Relaxed structures from a DFT study of atomic H adsorbed on Co/Si-terminated CoSi(100) precovered with 16.2 Si per nm²

They can include metastable forms and reference structures, such as a clean host or a free molecule. Learned potentials proposed many of the starting structures, and made any amorphous part.

A slab (Co48HSi67), relaxed in rev-vdW-DF2 with the first 48 atoms held:
116
Lattice="12.4992 0 0 -3.1248 9.3744 0 0 0 25" pbc="T T F"
Co 0 2.219 6
Co 6.25 2.219 6
Co 3.125 5.344 6
Co 9.374 5.344 6
Co 0 8.469 6
Co 6.25 8.469 6
Si 0.983 0 6.055
Si 7.232 0 6.055
Si 4.107 3.125 6.055
Si 10.357 3.125 6.055
Si 0.983 6.25 6.055
Si 7.232 6.25 6.055
Si 4.687 0.58 6.874
Si 10.937 0.58 6.874
Co 2.468 1.562 6.929
Co 8.718 1.562 6.929
Si 1.562 3.704 6.874
Si 7.812 3.704 6.874
Co -0.657 4.687 6.929
Co 5.593 4.687 6.929
Si -1.562 6.829 6.874
Si 4.687 6.829 6.874
Co 2.468 7.812 6.929
Co 8.718 7.812 6.929
Co 4.687 2.468 8.21
Co 10.937 2.468 8.21
Co 1.562 5.593 8.21
Co 7.812 5.593 8.21
Co -1.562 8.718 8.21
Co 4.687 8.718 8.21
Si 0.58 1.562 8.264
Si 6.829 1.562 8.264
Si 3.704 4.687 8.264
Si 9.954 4.687 8.264
Si 0.58 7.812 8.264
Si 6.829 7.812 8.264
Co 5.344 0 9.139
Co 11.594 0 9.139
Si 3.125 0.983 9.084
Si 9.374 0.983 9.084
Co 2.219 3.125 9.139
Co 8.469 3.125 9.139
Si 0 4.107 9.084
Si 6.25 4.107 9.084
Co -0.906 6.25 9.139
Co 5.344 6.25 9.139
Si 3.125 7.232 9.084
Si 9.374 7.232 9.084
Co 0.014 2.223 10.442
Co 6.24 2.207 10.423
Co 3.124 5.323 10.429
Co 9.388 5.348 10.434
Co -0.005 8.455 10.443
Co 6.258 8.464 10.421
Si 0.987 0.003 10.498
Si 7.236 0.004 10.454
Si 4.107 3.116 10.476
Si 10.367 3.143 10.476
Si 0.978 6.235 10.487
Si 7.25 6.269 10.474
Si 4.696 0.559 11.284
Si 10.935 0.587 11.285
Co 8.716 1.573 11.319
Si 1.567 3.69 11.324
Si 7.82 3.718 11.266
Co 5.619 4.678 11.319
Si -1.571 6.849 11.314
Si 4.717 6.806 11.274
Co 2.471 7.794 11.335
Co 2.476 1.558 11.364
Co -0.646 4.697 11.368
Co 8.737 7.849 11.367
Co 10.962 2.431 12.624
Co 7.837 5.608 12.625
Co 4.716 8.685 12.596
Si 6.835 1.534 12.7
Co 4.713 2.426 12.667
Si 3.759 4.656 12.686
Co 1.593 5.544 12.689
Si 6.84 7.838 12.721
Si 0.604 1.553 12.782
Si 9.956 4.653 12.778
Si 0.597 7.75 12.768
Co -1.535 8.732 12.758
Si 6.281 3.993 13.444
Si 3.156 7.096 13.399
Si 3.209 0.896 13.455
Si 9.313 0.94 13.462
Co 8.41 3.074 13.528
Co -0.961 6.204 13.546
Si 9.399 7.208 13.536
Si -0.038 4.083 13.553
Co 5.389 6.16 13.57
Co 2.263 9.268 13.562
Co 11.435 0.052 13.666
Co 2.277 3.125 13.677
Si 11.524 2.241 14.933
Si 7.389 6.094 14.919
Si 4.41 8.727 14.871
Si 4.612 2.787 15.006
Si 2.233 5.048 15.066
Si -1.309 9.066 15.112
Si 1.28 1.914 15.422
Si 8.906 4.334 15.39
Si 0.426 6.349 15.444
Si 1.054 8.657 15.465
Si 4.054 6.495 15.595
Si 8.035 2.2 15.734
Si -1.763 5.775 15.743
Si 8.042 8.191 15.665
Si 5.881 0.91 15.761
Si 9.911 0.753 15.873
Si 5.633 4.829 15.909
Si 2.802 3.273 16.495
Si -2.445 7.785 16.708
H -2.13 8.135 18.131

A slab (Co48HSi67), relaxed in rev-vdW-DF2 with the first 48 atoms held:
116
Lattice="12.4992 0 0 -3.1248 9.3744 0 0 0 25" pbc="T T F"
Co 0 2.219 6
Co 6.25 2.219 6
Co 3.125 5.344 6
Co 9.374 5.344 6
Co 0 8.469 6
Co 6.25 8.469 6
Si 0.983 0 6.055
Si 7.232 0 6.055
Si 4.107 3.125 6.055
Si 10.357 3.125 6.055
Si 0.983 6.25 6.055
Si 7.232 6.25 6.055
Si 4.687 0.58 6.874
Si 10.937 0.58 6.874
Co 2.468 1.562 6.929
Co 8.718 1.562 6.929
Si 1.562 3.704 6.874
Si 7.812 3.704 6.874
Co -0.657 4.687 6.929
Co 5.593 4.687 6.929
Si -1.562 6.829 6.874
Si 4.687 6.829 6.874
Co 2.468 7.812 6.929
Co 8.718 7.812 6.929
Co 4.687 2.468 8.21
Co 10.937 2.468 8.21
Co 1.562 5.593 8.21
Co 7.812 5.593 8.21
Co -1.562 8.718 8.21
Co 4.687 8.718 8.21
Si 0.58 1.562 8.264
Si 6.829 1.562 8.264
Si 3.704 4.687 8.264
Si 9.954 4.687 8.264
Si 0.58 7.812 8.264
Si 6.829 7.812 8.264
Co 5.344 0 9.139
Co 11.594 0 9.139
Si 3.125 0.983 9.084
Si 9.374 0.983 9.084
Co 2.219 3.125 9.139
Co 8.469 3.125 9.139
Si 0 4.107 9.084
Si 6.25 4.107 9.084
Co -0.906 6.25 9.139
Co 5.344 6.25 9.139
Si 3.125 7.232 9.084
Si 9.374 7.232 9.084
Co 6.239 2.211 10.422
Co 3.122 5.327 10.42
Co 9.38 5.338 10.439
Co 0.004 8.459 10.432
Co 6.267 8.465 10.423
Si 0.988 0.002 10.489
Si 7.242 0.009 10.45
Co -0.003 2.213 10.451
Si 4.106 3.126 10.47
Si 10.358 3.123 10.492
Si 0.976 6.239 10.483
Si 7.252 6.26 10.494
Si 4.699 0.568 11.28
Si 10.939 0.58 11.309
Co 2.477 1.57 11.336
Co 8.728 1.566 11.342
Si 1.557 3.695 11.314
Si 7.813 3.725 11.276
Co 5.62 4.689 11.323
Si -1.557 6.837 11.293
Si 4.702 6.812 11.268
Co 2.468 7.805 11.328
Co -0.652 4.675 11.364
Co 8.74 7.835 11.38
Co 4.72 8.681 12.576
Si 6.817 1.535 12.674
Co 4.693 2.445 12.661
Co 10.941 2.41 12.699
Si 3.741 4.676 12.675
Co 1.579 5.555 12.664
Co 7.843 5.625 12.705
Si 6.843 7.835 12.723
Co -1.504 8.732 12.692
Si 0.614 1.55 12.76
Si 9.953 4.638 12.772
Si 0.611 7.758 12.772
Si 3.2 0.922 13.417
Si 3.13 7.115 13.404
Si 9.317 0.922 13.538
Co 8.377 3.074 13.516
Si 6.247 4.018 13.455
Co -0.922 6.174 13.501
Si 9.464 7.182 13.508
Co 2.243 3.172 13.647
Si -0.041 4.052 13.575
Co 5.319 6.191 13.575
Co 2.275 9.28 13.575
Co 8.371 9.363 13.691
Si 4.518 8.74 14.858
Si 11.51 2.133 14.969
Si 4.579 2.789 15.004
Si 2.131 5.085 15.045
Si 7.213 6.321 14.962
Si -1.23 9.166 15.091
Si 8.646 4.427 15.301
Si 1.291 1.993 15.415
Si 0.294 6.373 15.494
Si 1.078 8.637 15.493
Si 10.529 5.9 15.591
Si 3.948 6.553 15.641
Si 5.89 0.934 15.736
Si 8.077 2.135 15.656
Si 7.224 8.709 15.664
Si 5.544 4.881 15.844
Si 9.423 7.994 15.897
Si 2.802 3.35 16.507
Si 10.026 1.448 16.694
H 10.346 1.77 18.123
